Relaxed structures from a DFT study of Ti(N(CH3)2)Cl2 adsorbed on N/Ti-terminated TiN(100)

They can include metastable forms and reference structures, such as a clean host or a free molecule. Learned potentials proposed many of the starting structures, and made any amorphous part.

A slab (C2Cl2H6N49Ti49), relaxed in rev-vdW-DF2 with the first 48 atoms held:
108
Lattice="10.7848 0 0 -4.148 9.9552 0 0 0 22.5" pbc="T T F"
N 0.01 0 6
Ti 2.084 0.415 6
N 4.158 0.83 6
Ti 6.232 1.244 6
N 8.306 1.659 6
Ti -0.405 2.074 6
N 1.669 2.489 6
Ti 3.743 2.904 6
N 5.817 3.318 6
Ti 7.891 3.733 6
N -0.82 4.148 6
Ti 1.254 4.563 6
N 3.328 4.978 6
Ti 5.402 5.392 6
N 7.476 5.807 6
Ti -1.234 6.222 6
N 0.84 6.637 6
Ti 2.914 7.052 6
N 4.988 7.466 6
Ti 7.062 7.881 6
N -1.649 8.296 6
Ti 0.425 8.711 6
N 2.499 9.126 6
Ti 4.573 9.54 6
Ti 0.01 0 8.115
N 2.084 0.415 8.115
Ti 4.158 0.83 8.115
N 6.232 1.244 8.115
Ti 8.306 1.659 8.115
N -0.405 2.074 8.115
Ti 1.669 2.489 8.115
N 3.743 2.904 8.115
Ti 5.817 3.318 8.115
N 7.891 3.733 8.115
Ti -0.82 4.148 8.115
N 1.254 4.563 8.115
Ti 3.328 4.978 8.115
N 5.402 5.392 8.115
Ti 7.476 5.807 8.115
N -1.234 6.222 8.115
Ti 0.84 6.637 8.115
N 2.914 7.052 8.115
Ti 4.988 7.466 8.115
N 7.062 7.881 8.115
Ti -1.649 8.296 8.115
N 0.425 8.711 8.115
Ti 2.499 9.126 8.115
N 4.573 9.54 8.115
N 0.007 0 10.237
Ti 2.113 0.415 10.215
Ti 6.215 1.216 10.237
N 8.304 1.66 10.237
Ti -0.399 2.076 10.21
N 1.669 2.492 10.238
Ti 3.743 2.879 10.223
N 5.817 3.316 10.239
Ti 7.891 3.736 10.21
N -0.82 4.146 10.237
Ti 1.251 4.578 10.223
N 3.327 4.979 10.241
Ti 5.398 5.4 10.209
N 7.475 5.806 10.236
Ti -1.221 6.225 10.219
Ti 2.889 7.077 10.238
N 4.983 7.466 10.236
Ti 7.062 7.88 10.214
N -1.641 8.298 10.25
N 2.497 9.126 10.241
Ti 4.542 9.529 10.227
N 4.16 0.823 10.258
N 0.839 6.642 10.26
Ti 0.449 8.718 10.372
Ti 0.001 0.015 12.221
Ti 8.316 1.682 12.225
Ti 1.651 2.495 12.226
Ti 5.827 3.332 12.226
Ti -0.834 4.138 12.228
Ti 3.341 4.968 12.225
Ti 7.472 5.789 12.226
Ti 5.008 7.452 12.227
Ti -1.736 8.277 12.239
Ti 4.127 0.898 12.332
Ti 0.831 6.559 12.332
N 2.064 0.412 12.353
N 6.244 1.272 12.358
N -0.407 2.076 12.378
N 3.738 2.926 12.363
N 7.888 3.734 12.384
N 1.255 4.54 12.365
N 5.402 5.39 12.38
N -1.255 6.215 12.357
N 2.932 7.032 12.355
N 7.058 7.878 12.382
Ti 2.584 9.144 12.359
N 4.614 9.551 12.353
N 0.433 8.711 12.466
Ti 0.765 8.78 14.389
N 2.738 9.173 14.617
H 6.656 1.322 14.825
H 3.335 7.142 14.822
H 8.353 0.728 14.894
H 4.673 8.343 14.892
Cl 3.879 0.799 15.021
Cl 0.57 6.559 15.024
C 7.3 0.511 15.181
C 3.618 8.138 15.179
H 7.268 0.493 16.287
H 3.582 8.141 16.285

A slab (C2Cl2H6N49Ti49), relaxed in rev-vdW-DF2 with the first 48 atoms held:
108
Lattice="10.7848 0 0 -4.148 9.9552 0 0 0 22.5" pbc="T T F"
N 0.01 0 6
Ti 2.084 0.415 6
N 4.158 0.83 6
Ti 6.232 1.244 6
N 8.306 1.659 6
Ti -0.405 2.074 6
N 1.669 2.489 6
Ti 3.743 2.904 6
N 5.817 3.318 6
Ti 7.891 3.733 6
N -0.82 4.148 6
Ti 1.254 4.563 6
N 3.328 4.978 6
Ti 5.402 5.392 6
N 7.476 5.807 6
Ti -1.234 6.222 6
N 0.84 6.637 6
Ti 2.914 7.052 6
N 4.988 7.466 6
Ti 7.062 7.881 6
N -1.649 8.296 6
Ti 0.425 8.711 6
N 2.499 9.126 6
Ti 4.573 9.54 6
Ti 0.01 0 8.115
N 2.084 0.415 8.115
Ti 4.158 0.83 8.115
N 6.232 1.244 8.115
Ti 8.306 1.659 8.115
N -0.405 2.074 8.115
Ti 1.669 2.489 8.115
N 3.743 2.904 8.115
Ti 5.817 3.318 8.115
N 7.891 3.733 8.115
Ti -0.82 4.148 8.115
N 1.254 4.563 8.115
Ti 3.328 4.978 8.115
N 5.402 5.392 8.115
Ti 7.476 5.807 8.115
N -1.234 6.222 8.115
Ti 0.84 6.637 8.115
N 2.914 7.052 8.115
Ti 4.988 7.466 8.115
N 7.062 7.881 8.115
Ti -1.649 8.296 8.115
N 0.425 8.711 8.115
Ti 2.499 9.126 8.115
N 4.573 9.54 8.115
N 0.011 -0.001 10.241
Ti 2.117 0.402 10.238
N 4.159 0.828 10.241
Ti 6.213 1.218 10.237
N 8.304 1.658 10.239
Ti -0.395 2.073 10.209
N 1.671 2.484 10.236
Ti 3.745 2.87 10.227
N 5.819 3.316 10.237
Ti 7.894 3.734 10.21
N -0.82 4.146 10.236
Ti 1.253 4.563 10.214
N 3.33 4.975 10.237
Ti 5.402 5.399 10.21
N 7.475 5.806 10.237
Ti -1.237 6.235 10.219
N 0.839 6.645 10.25
Ti 2.903 7.079 10.215
N 4.99 7.467 10.238
Ti 7.077 7.884 10.223
Ti 4.55 9.531 10.223
N -1.644 8.297 10.26
N 2.492 9.125 10.258
Ti 0.423 8.736 10.372
Ti -0.003 0.008 12.225
Ti 8.315 1.673 12.226
Ti 1.648 2.502 12.227
Ti 5.835 3.336 12.225
Ti -0.834 4.137 12.226
Ti 3.346 4.975 12.221
Ti 7.473 5.79 12.228
Ti 0.855 6.549 12.239
Ti 5 7.452 12.226
Ti -1.718 8.258 12.332
Ti 2.575 9.123 12.332
N 2.059 0.423 12.355
Ti 4.142 0.915 12.359
N 6.253 1.266 12.358
N -0.407 2.072 12.38
N 3.737 2.946 12.353
N 7.893 3.731 12.384
N 1.253 4.559 12.382
N 5.405 5.391 12.378
N -1.233 6.2 12.357
N 2.919 7.032 12.353
N 7.041 7.873 12.365
N 4.596 9.544 12.363
N 0.422 8.719 12.466
Ti 0.361 9.05 14.39
N 4.11 1.067 14.616
H 2.006 0.832 14.824
H 6.139 1.668 14.822
H 2.595 2.531 14.887
H 4.935 3.003 14.899
Cl -1.613 8.015 15.025
Cl 2.582 8.858 15.021
C 2.815 1.48 15.178
C 5.144 1.947 15.182
H 2.831 1.451 16.284
H 5.143 1.906 16.288

A slab (C2Cl2H6N49Ti49, net moment 0.8 μB), relaxed in rev-vdW-DF2 with the first 48 atoms held:
108
Lattice="10.7848 0 0 -4.148 9.9552 0 0 0 22.5" pbc="T T F"
N 0.01 0 6
Ti 2.084 0.415 6
N 4.158 0.83 6
Ti 6.232 1.244 6
N 8.306 1.659 6
Ti -0.405 2.074 6
N 1.669 2.489 6
Ti 3.743 2.904 6
N 5.817 3.318 6
Ti 7.891 3.733 6
N -0.82 4.148 6
Ti 1.254 4.563 6
N 3.328 4.978 6
Ti 5.402 5.392 6
N 7.476 5.807 6
Ti -1.234 6.222 6
N 0.84 6.637 6
Ti 2.914 7.052 6
N 4.988 7.466 6
Ti 7.062 7.881 6
N -1.649 8.296 6
Ti 0.425 8.711 6
N 2.499 9.126 6
Ti 4.573 9.54 6
Ti 0.01 0 8.115
N 2.084 0.415 8.115
Ti 4.158 0.83 8.115
N 6.232 1.244 8.115
Ti 8.306 1.659 8.115
N -0.405 2.074 8.115
Ti 1.669 2.489 8.115
N 3.743 2.904 8.115
Ti 5.817 3.318 8.115
N 7.891 3.733 8.115
Ti -0.82 4.148 8.115
N 1.254 4.563 8.115
Ti 3.328 4.978 8.115
N 5.402 5.392 8.115
Ti 7.476 5.807 8.115
N -1.234 6.222 8.115
Ti 0.84 6.637 8.115
N 2.914 7.052 8.115
Ti 4.988 7.466 8.115
N 7.062 7.881 8.115
Ti -1.649 8.296 8.115
N 0.425 8.711 8.115
Ti 2.499 9.126 8.115
N 4.573 9.54 8.115
N 0.009 0.004 10.249
Ti 2.047 0.414 10.219
N 4.158 0.828 10.233
Ti 6.257 1.255 10.219
N 1.662 2.487 10.248
Ti 3.741 2.907 10.211
N 5.822 3.321 10.239
Ti 7.915 3.712 10.235
Ti 1.24 4.559 10.218
N 3.33 4.979 10.236
Ti 5.408 5.388 10.211
N 7.477 5.809 10.245
Ti -1.232 6.204 10.226
N 0.84 6.638 10.237
Ti 2.915 7.049 10.213
N 4.988 7.47 10.24
Ti 7.059 7.913 10.232
N -1.651 8.293 10.238
Ti 0.416 8.707 10.207
N 2.501 9.125 10.239
Ti 4.598 9.568 10.236
N 8.31 1.66 10.255
N -0.819 4.141 10.259
Ti -0.421 2.062 10.358
Ti 4.168 0.815 12.215
Ti 1.762 2.514 12.246
Ti 5.799 3.334 12.23
Ti 3.334 4.997 12.227
Ti 7.462 5.812 12.232
Ti 0.854 6.645 12.229
Ti 4.976 7.459 12.23
Ti -1.631 8.286 12.226
Ti 2.484 9.105 12.224
N 6.18 1.232 12.329
Ti -0.816 4.227 12.333
N 1.277 4.573 12.348
N 2.105 0.415 12.35
Ti 8.205 1.641 12.353
N -0.404 2.073 12.448
N 3.748 2.908 12.385
N 7.87 3.748 12.36
N 5.402 5.396 12.378
N -1.233 6.241 12.369
N 2.915 7.052 12.384
N 7.069 7.86 12.379
N 0.425 8.71 12.378
N 4.553 9.517 12.354
Ti -4.107 9.895 12.375
Ti -0.682 1.929 14.352
N 0.062 0.034 14.649
H 4.872 8.923 14.818
H 2.007 0.85 14.942
Cl 7.877 1.546 14.948
Cl -0.521 4.177 14.988
H 6.353 7.942 15.098
H -2.223 9.03 15.079
C 1.379 0.019 15.297
C 5.878 8.93 15.257
H 5.773 9.079 16.349
H 1.282 0.089 16.397
